Relaxed crystal structures

Ce4Si3S12 (R3c), relaxed in r2SCAN:
{"group": "R3c", "cell": {"a": 19.297, "c": 8.015}, "sites": [["Ce", "6a", 0, 0, 0], ["Ce", "18b", 0.0035, 0.2319, 0.2083], ["Si", "18b", 0.1476, 0.4671, 0.3233], ["S", "18b", 0.0014, 0.268, 0.8479], ["S", "18b", 0.083, 0.2013, 0.5072], ["S", "18b", 0.1256, 0.06, 0.75], ["S", "18b", 0.1534, 0.3811, 0.1696]]}

Gd4SiS3 (I4/mmm), relaxed in r2SCAN:
{"group": "I4/mmm", "cell": {"a": 5.673, "c": 11.387}, "sites": [["Gd", "4c", 0, 0.5, 0], ["Gd", "4e", 0, 0, 0.2484], ["Si", "2a", 0, 0, 0], ["S", "2b", 0, 0, 0.5], ["S", "4d", 0, 0.5, 0.25]]}
